Relaxed structures from a DFT study of the aqueous cleavage of the Ge-O bond of GeF3-OGe(OH)3 (a cluster model of GeO2) by HF with H3O⁺; 3 further explicit waters, its parts already together

They can include metastable forms and fragments. Learned potentials proposed many of the starting structures.

The reactants' complex (4 F, 2 Ge, 13 H and 8 O atoms, charge +1, singlet), relaxed in B3LYP-D4 in a continuum of water:
27
pbc="F F F"
O -2.069 2.138 0.429
Ge -1.285 1.159 1.651
O -1.766 -0.561 1.598
O -1.359 1.891 3.245
O 0.467 1.068 1.228
Ge 1.773 0.103 1.817
F 3.219 0.519 0.975
F 1.548 -1.602 1.581
F 2.082 0.305 3.505
F -1.626 0.894 -1.897
O 0.796 -2.331 -1.126
O 0.691 1.612 -1.538
O -1.61 -1.361 -0.93
O 2.219 -0.258 -2.243
H -2.014 1.714 -0.468
H -2.61 -0.746 2.047
H -2.266 2.086 3.538
H -1.624 -0.423 -1.394
H 0.856 -3.227 -1.498
H 1.138 -2.396 -0.216
H 0.739 1.61 -0.555
H 1.335 0.852 -1.865
H -0.286 1.319 -1.758
H -0.683 -1.762 -1.04
H -1.727 -1.177 0.05
H 2.299 -0.349 -3.206
H 1.764 -1.078 -1.93

The products' complex (4 F, 2 Ge, 13 H and 8 O atoms, charge +1, singlet), relaxed in B3LYP-D4 in a continuum of water:
27
pbc="F F F"
O 0.081 0.571 -2.537
Ge 1.031 1.654 -1.483
O 1.675 3.072 -2.301
O 2.224 0.503 -0.842
O 0.106 2.211 -0.072
Ge 0.354 -0.895 2.414
F 1.539 -2.066 3.091
F -0.334 -0.456 4.01
F 1.548 0.449 2.419
F -0.864 -2.184 2.118
O -0.856 0.326 1.507
O 1.093 -1.4 0.564
O -0.81 -1.558 -1.358
O -2.83 -0.77 0.048
H -0.576 1.03 -3.089
H 2.098 2.862 -3.152
H 2.987 0.929 -0.414
H -3.453 -0.153 -0.371
H -0.473 1.053 0.931
H -0.529 2.924 -0.26
H -1.623 -0.085 1.019
H 1.674 -2.181 0.613
H 1.616 -0.673 0.093
H -0.508 -0.743 -1.891
H -0.126 -1.659 -0.639
H -3.371 -1.463 0.461
H -1.672 -1.296 -0.881

An intermediate (4 F, 2 Ge, 13 H and 8 O atoms, charge +1, singlet), relaxed in B3LYP-D4 in a continuum of water:
27
pbc="F F F"
O 3.101 -0.052 -0.318
Ge 1.645 0.931 -0.472
O 2.205 2.56 -0.095
O 0.919 0.792 -2.107
O 0.366 0.337 0.602
Ge -1.141 1.272 1.185
F -1.531 -0.121 2.27
F -2.457 2.257 1.91
F -2.245 0.62 -0.127
F -0.642 2.677 0.138
O 0.155 -2.111 1.006
O -1.243 -0.572 -2.173
O 0.034 2.064 2.646
O -0.64 -2.982 -1.317
H 2.981 -0.958 -0.649
H 1.44 3.148 0.042
H 1.539 0.888 -2.849
H 0.279 -1.074 0.837
H -0.566 -2.193 1.658
H -0.356 -0.066 -2.249
H -0.168 -2.519 0.133
H -1.712 -0.145 -1.395
H -1.026 -1.522 -1.9
H 0.813 1.525 2.876
H -0.425 2.271 3.48
H -1.39 -3.602 -1.308
H 0.063 -3.425 -1.823

An intermediate (4 F, 2 Ge, 13 H and 8 O atoms, charge +1, singlet), relaxed in B3LYP-D4 in a continuum of water:
27
pbc="F F F"
O 1.468 -1.955 -0.134
Ge 1.194 -0.631 -1.273
O -0.095 -1.299 -2.296
O 2.59 0.019 -2.112
O 0.487 0.805 -0.417
Ge 1.215 1.687 1.196
F 1.838 2.372 2.728
F 2.254 2.721 0.165
F -0.179 2.817 1.108
F 2.417 0.331 1.182
O 0.06 0.498 2.303
O -0.881 -1.773 1.326
O -2.27 -1.271 -0.789
O -2.044 1.325 -0.844
H 2.101 -1.679 0.555
H -0.193 -0.85 -3.154
H 3.151 -0.674 -2.503
H -0.057 -2.128 0.919
H -0.677 0.97 2.729
H -0.321 -0.352 1.915
H -0.476 1.036 -0.632
H -1.176 -2.422 1.986
H -1.824 -1.519 0.1
H -2.366 -0.265 -0.774
H -1.549 -1.421 -1.476
H -2.277 1.767 -1.678
H -2.387 1.893 -0.133

An intermediate (4 F, 2 Ge, 13 H and 8 O atoms, charge +1, singlet), relaxed in B3LYP-D4 in a continuum of water:
27
pbc="F F F"
O -2.059 0.627 1.779
Ge -0.324 0.266 2.064
O 0.537 1.623 2.782
O -0.086 -1.256 2.957
O 0.443 0.01 0.499
Ge 0.194 -1.493 -0.59
F 1.764 -1.148 -1.384
F -1.405 -1.819 0.192
F 0.036 -2.998 -1.561
F -2.706 0.931 -0.606
O -0.763 -0.439 -1.934
O 1.45 1.993 -0.66
O 0.785 1.399 -3.087
O 1.088 -2.575 0.847
H -2.433 1.29 2.385
H 0.256 1.826 3.691
H -0.903 -1.625 3.336
H -1.513 0.068 -1.532
H -0.2 0.224 -2.434
H 0.346 2.087 -3.614
H 1.26 1.837 -1.649
H 2.417 2.005 -0.534
H -2.475 0.831 0.35
H 1.499 1.046 -3.646
H 1.057 1.167 -0.143
H 0.998 -3.54 0.745
H 0.739 -2.336 1.747

An intermediate (4 F, 2 Ge, 13 H and 8 O atoms, charge +1, singlet), relaxed in B3LYP-D4 in a continuum of water:
27
pbc="F F F"
O -0.083 2.583 -0.001
Ge -0.761 1.451 1.204
O -2.255 0.66 0.651
O -1.134 2.241 2.733
O 0.35 0.102 1.308
Ge 2.038 -0.191 0.876
F 2.811 -1.493 1.774
F 2.752 1.047 1.964
F 2.813 0.561 -0.519
F 0.08 -0.655 -2.321
O 1.501 -1.593 -0.402
O 0.419 1.727 -2.392
O -0.528 -3.07 0.539
O -1.877 -1.369 -0.939
H -0.483 3.471 0.019
H -3.011 1.257 0.516
H -0.408 2.8 3.059
H 0.277 0.667 -2.372
H -0.68 -3.012 1.497
H 1.022 -1.218 -1.207
H 0.849 -2.235 0
H 0.231 2.092 -1.46
H 1.356 1.906 -2.591
H -1.457 -2.072 -0.345
H -0.591 -4.014 0.316
H -1.128 -1.058 -1.565
H -2.101 -0.582 -0.342

An intermediate (4 F, 2 Ge, 13 H and 8 O atoms, charge +1, singlet), relaxed in B3LYP-D4 in a continuum of water:
27
pbc="F F F"
O -2.062 1.783 0.761
Ge -0.498 1.46 1.537
O -0.412 -0.21 2.186
O -0.225 2.681 2.779
O 0.552 1.484 0.128
Ge 2.266 1.08 -0.056
F 2.602 1.096 1.721
F 2.804 -0.617 -0.126
F 3.481 2.326 -0.327
F 2.013 1.007 -1.882
O 0.923 -2.407 -1.068
O -1.176 -1.937 0.406
O 0.007 -0.488 -2.565
O -2.18 -0.141 -1.206
H -2.812 1.808 1.379
H -0.765 -0.306 3.088
H 0.577 2.512 3.304
H 0.705 0.204 -2.374
H 1.181 -3.293 -1.372
H 1.725 -1.981 -0.699
H -0.344 -2.221 -0.097
H -0.873 -1.341 1.173
H -1.676 -1.319 -0.226
H 0.348 -1.326 -2.102
H -0.854 -0.235 -2.082
H -3.024 -0.257 -1.673
H -2.281 0.639 -0.605

An intermediate (4 F, 2 Ge, 13 H and 8 O atoms, charge +1, singlet), relaxed in B3LYP-D4 in a continuum of water:
27
pbc="F F F"
O -0.425 0.02 -2.456
Ge -1.144 1.266 -1.398
O -2.892 1.248 -1.281
O -0.716 2.899 -1.881
O -0.406 0.862 0.203
Ge -1.13 -0.365 1.609
F -1.766 -1.546 2.813
F -2.345 0.894 2.048
F -2.25 -0.947 0.284
F 0.07 0.365 2.742
O 0.096 -2.266 -1.409
O 0.186 -1.627 1.02
O 2.076 1.681 0.509
O 2.566 -0.821 0.948
H -0.744 0.037 -3.376
H -3.174 0.461 -0.774
H 0.189 2.971 -2.228
H 0.525 1.223 0.346
H -0.133 -1.394 -1.892
H 0.101 -2.041 -0.382
H -0.626 -2.899 -1.58
H 1.578 -1.18 1.024
H 0.137 -2.43 1.567
H 2.242 2.312 1.229
H 2.471 2.071 -0.289
H 3.021 -0.978 1.796
H 2.495 0.184 0.808
